Relaxed point defects in MgY4Si2Ge (I4/mcm)

Each is one defect in a periodic cell, named by the atoms that it adds and removes. Nearby atoms may have rearranged, and its site needn't be the most stable one. Unless it was free, the lattice is the bulk crystal's, which may come from another functional.

One Y vacancy (Ge8Mg8Si16Y31, net moment 3.7 μB), relaxed in r2SCAN:
63
Lattice="-7.1834 -7.1834 0 7.1834 -7.1834 0 0 0 14.4508" pbc="T T T"
Mg 0.002 -14.35 0.01
Mg -3.575 -10.773 0.01
Si -4.432 -8.024 0.017
Si 2.762 -8.013 0.024
Si -2.723 -6.315 0.026
Si 0.867 -4.439 0.026
Si -0.847 -2.725 0.026
Mg 3.527 -10.724 0.103
Mg 0.051 -7.248 0.103
Y -1.216 -11.991 2.037
Y 1.282 -2.309 2.047
Y -2.295 -8.43 2.055
Y 4.839 -8.439 2.055
Y -4.838 -5.887 2.055
Y 2.336 -5.936 2.055
Y -1.25 -4.842 2.062
Ge 0.005 -14.341 3.57
Ge -3.566 -10.77 3.57
Ge -0.039 -7.132 3.631
Ge -3.54 -3.63 3.631
Y 2.286 -8.489 5.026
Y 1.257 -12.076 5.209
Y -1.301 -9.518 5.209
Y -4.853 -8.445 5.183
Y -2.35 -5.942 5.189
Y 4.846 -5.93 5.158
Y 1.275 -4.84 5.162
Y -1.248 -2.317 5.162
Si -0.869 -11.644 7.227
Mg 3.587 -10.77 7.204
Si 0.85 -9.926 7.195
Si -2.742 -8.051 7.242
Si 4.421 -8.059 7.187
Mg 0.005 -7.188 7.204
Si 2.716 -6.354 7.187
Si -4.459 -6.334 7.242
Si -0.855 -4.447 7.209
Mg 3.583 -3.601 7.229
Si 0.859 -2.733 7.223
Mg -0.009 -0.009 7.229
Y 2.315 -8.46 9.249
Y 1.256 -12.033 9.268
Y -1.258 -9.519 9.268
Y -4.858 -8.45 9.281
Y -2.323 -5.915 9.263
Y 4.838 -5.937 9.256
Y 1.262 -4.864 9.252
Y -1.273 -2.329 9.252
Ge 0.006 -7.165 10.84
Ge -3.573 -3.586 10.84
Ge 3.578 -3.599 10.841
Ge -0.008 -0.013 10.841
Y -1.249 -12.024 12.38
Y 1.265 -9.51 12.403
Y 4.856 -8.456 12.43
Y -2.306 -8.434 12.423
Y -4.842 -5.897 12.423
Y 2.319 -5.919 12.43
Y -1.258 -4.85 12.44
Y 1.272 -2.32 12.429
Si 0.85 -11.63 14.44
Si -0.855 -9.925 14.44
Si 4.466 -6.309 14.445

One Mg vacancy (Ge8Mg7Si16Y32, net moment 6 μB), relaxed in r2SCAN:
63
Lattice="-7.1834 -7.1834 0 7.1834 -7.1834 0 0 0 14.4508" pbc="T T T"
Si 0.874 -11.586 0
Si -0.848 -9.914 0
Si -4.403 -8.057 0
Si 2.73 -8.032 0
Mg 0 -7.183 0
Si -2.73 -6.335 0
Si 4.403 -6.31 0
Si 0.848 -4.453 0
Mg -3.592 -3.592 0
Mg 3.592 -3.592 0
Si -0.874 -2.781 0
Y -1.237 -12.07 1.998
Y 4.887 -8.42 1.998
Y -4.887 -5.946 1.998
Y 1.237 -2.297 1.998
Y 1.273 -9.502 2.05
Y -2.318 -8.456 2.05
Y 2.318 -5.911 2.05
Y -1.273 -4.865 2.05
Ge 0 -7.183 3.626
Ge -3.592 -3.592 3.573
Ge 3.592 -3.592 3.573
Ge 0 0 3.684
Y 1.282 -12.019 5.174
Y -1.259 -9.516 5.178
Y -4.835 -8.465 5.174
Y 2.332 -8.442 5.178
Y -2.332 -5.925 5.178
Y 4.835 -5.902 5.174
Y 1.259 -4.851 5.178
Y -1.282 -2.348 5.174
Si -0.854 -11.627 7.225
Si 0.864 -9.913 7.225
Si -2.729 -8.048 7.225
Si 4.444 -8.038 7.225
Mg 0 -7.183 7.225
Si -4.444 -6.329 7.225
Si 2.729 -6.319 7.225
Si -0.864 -4.454 7.225
Mg -3.592 -3.592 7.225
Mg 3.592 -3.592 7.225
Si 0.854 -2.739 7.225
Mg 0 0 7.225
Y 1.282 -12.019 9.277
Y -1.259 -9.516 9.273
Y -4.835 -8.465 9.277
Y 2.332 -8.442 9.273
Y -2.332 -5.925 9.273
Y 4.835 -5.902 9.277
Y 1.259 -4.851 9.273
Y -1.282 -2.348 9.277
Ge 0 -7.183 10.825
Ge 0 0 10.766
Ge -3.592 -3.592 10.878
Ge 3.592 -3.592 10.878
Y 1.273 -9.502 12.4
Y -2.318 -8.456 12.4
Y 2.318 -5.911 12.4
Y -1.273 -4.865 12.4
Y -1.237 -12.07 12.453
Y 4.887 -8.42 12.453
Y -4.887 -5.946 12.453
Y 1.237 -2.297 12.453

One Ge vacancy (Ge7Mg8Si16Y32, net moment 4.5 μB), relaxed in r2SCAN:
63
Lattice="-7.1834 -7.1834 0 7.1834 -7.1834 0 0 0 14.4508" pbc="T T T"
Si -0.871 -9.918 0.005
Si 2.735 -8.054 0.005
Mg 0 -7.183 0.013
Si -2.735 -6.312 0.005
Si 0.871 -4.449 0.005
Y -1.287 -12.031 2.042
Y 4.848 -8.47 2.042
Y -4.848 -5.897 2.042
Y 1.287 -2.336 2.042
Y 1.245 -9.539 2.056
Y -2.355 -8.428 2.056
Y 2.355 -5.938 2.056
Y -1.245 -4.828 2.056
Ge 0 -7.183 3.613
Ge -3.592 -3.592 3.613
Ge 3.592 -3.592 3.613
Y 1.287 -12.031 5.183
Y -1.245 -9.539 5.17
Y -4.848 -8.47 5.183
Y 2.355 -8.428 5.17
Y -2.355 -5.938 5.17
Y 4.848 -5.897 5.183
Y 1.245 -4.828 5.17
Y -1.287 -2.336 5.183
Si -0.846 -11.635 7.236
Si 0.871 -9.918 7.22
Si -2.735 -8.054 7.22
Si 4.451 -8.03 7.236
Mg 0 -7.183 7.213
Si -4.451 -6.337 7.236
Si 2.735 -6.312 7.22
Si -0.871 -4.449 7.22
Mg -3.592 -3.592 7.234
Mg 3.592 -3.592 7.234
Si 0.846 -2.732 7.236
Mg 0 0 7.252
Y 1.271 -12.029 9.272
Y -1.254 -9.511 9.269
Y -4.846 -8.454 9.272
Y 2.328 -8.437 9.269
Y -2.328 -5.929 9.269
Y 4.846 -5.912 9.272
Y 1.254 -4.855 9.269
Y -1.271 -2.338 9.272
Ge 0 -7.183 10.838
Ge -3.592 -3.592 10.838
Ge 3.592 -3.592 10.838
Ge 0 0 10.838
Y -1.271 -12.029 12.404
Y 1.254 -9.511 12.407
Y 4.846 -8.454 12.404
Y -2.328 -8.437 12.407
Y -4.846 -5.912 12.404
Y 2.328 -5.929 12.407
Y -1.254 -4.855 12.407
Y 1.271 -2.338 12.404
Si 0.846 -11.635 14.441
Si -4.451 -8.03 14.441
Si 4.451 -6.337 14.441
Mg -3.592 -3.592 14.443
Mg 3.592 -3.592 14.443
Si -0.846 -2.732 14.441
Mg 0 0 14.424

One Si vacancy (Ge8Mg8Si15Y32, net moment 1.7 μB), relaxed in r2SCAN:
63
Lattice="-7.1834 -7.1834 0 7.1834 -7.1834 0 0 0 14.4508" pbc="T T T"
Mg -0.009 -14.35 0
Si 0.883 -11.609 0
Mg -3.575 -10.784 0
Si -0.834 -9.892 0
Si -4.452 -8.044 0
Mg -0.052 -7.17 0
Si -2.734 -6.325 0
Si 4.483 -6.292 0
Si 0.862 -4.458 0
Mg -3.578 -3.643 0
Si -0.866 -2.73 0
Y -2.331 -8.453 2.049
Y 4.822 -8.416 2.006
Y 2.359 -5.953 2.006
Y -4.862 -5.922 2.049
Y 1.255 -2.336 2.038
Y -1.243 -12.018 2.053
Y 1.256 -9.519 2.06
Y -1.261 -4.852 2.054
Ge -0.01 -7.17 3.611
Ge -3.578 -3.602 3.611
Ge 3.568 -3.595 3.595
Ge -0.003 -0.023 3.595
Y 1.261 -12.031 5.17
Y -1.256 -9.514 5.17
Y -4.858 -8.45 5.177
Y 2.34 -8.435 5.16
Y -2.336 -5.927 5.186
Y 4.858 -5.917 5.172
Y 1.263 -4.86 5.168
Y -1.269 -2.329 5.168
Si -0.854 -11.629 7.225
Si 0.861 -9.914 7.225
Si -2.738 -8.05 7.225
Si 4.454 -8.037 7.225
Mg 0.001 -7.182 7.225
Si -4.458 -6.33 7.225
Si 2.738 -6.321 7.225
Si -0.859 -4.45 7.225
Mg -3.591 -3.591 7.225
Mg 3.589 -3.592 7.225
Si 0.853 -2.739 7.225
Mg 0 -0.003 7.225
Y 1.261 -12.031 9.281
Y -1.256 -9.514 9.281
Y -4.858 -8.45 9.274
Y 2.34 -8.435 9.291
Y -2.336 -5.927 9.265
Y 4.858 -5.917 9.279
Y 1.263 -4.86 9.283
Y -1.269 -2.329 9.283
Ge -0.01 -7.17 10.84
Ge -3.578 -3.602 10.84
Ge 3.568 -3.595 10.855
Ge -0.003 -0.023 10.855
Y -1.243 -12.018 12.398
Y 1.256 -9.519 12.39
Y -2.331 -8.453 12.402
Y 4.822 -8.416 12.445
Y 2.359 -5.953 12.445
Y -4.862 -5.922 12.402
Y -1.261 -4.852 12.397
Y 1.255 -2.336 12.413
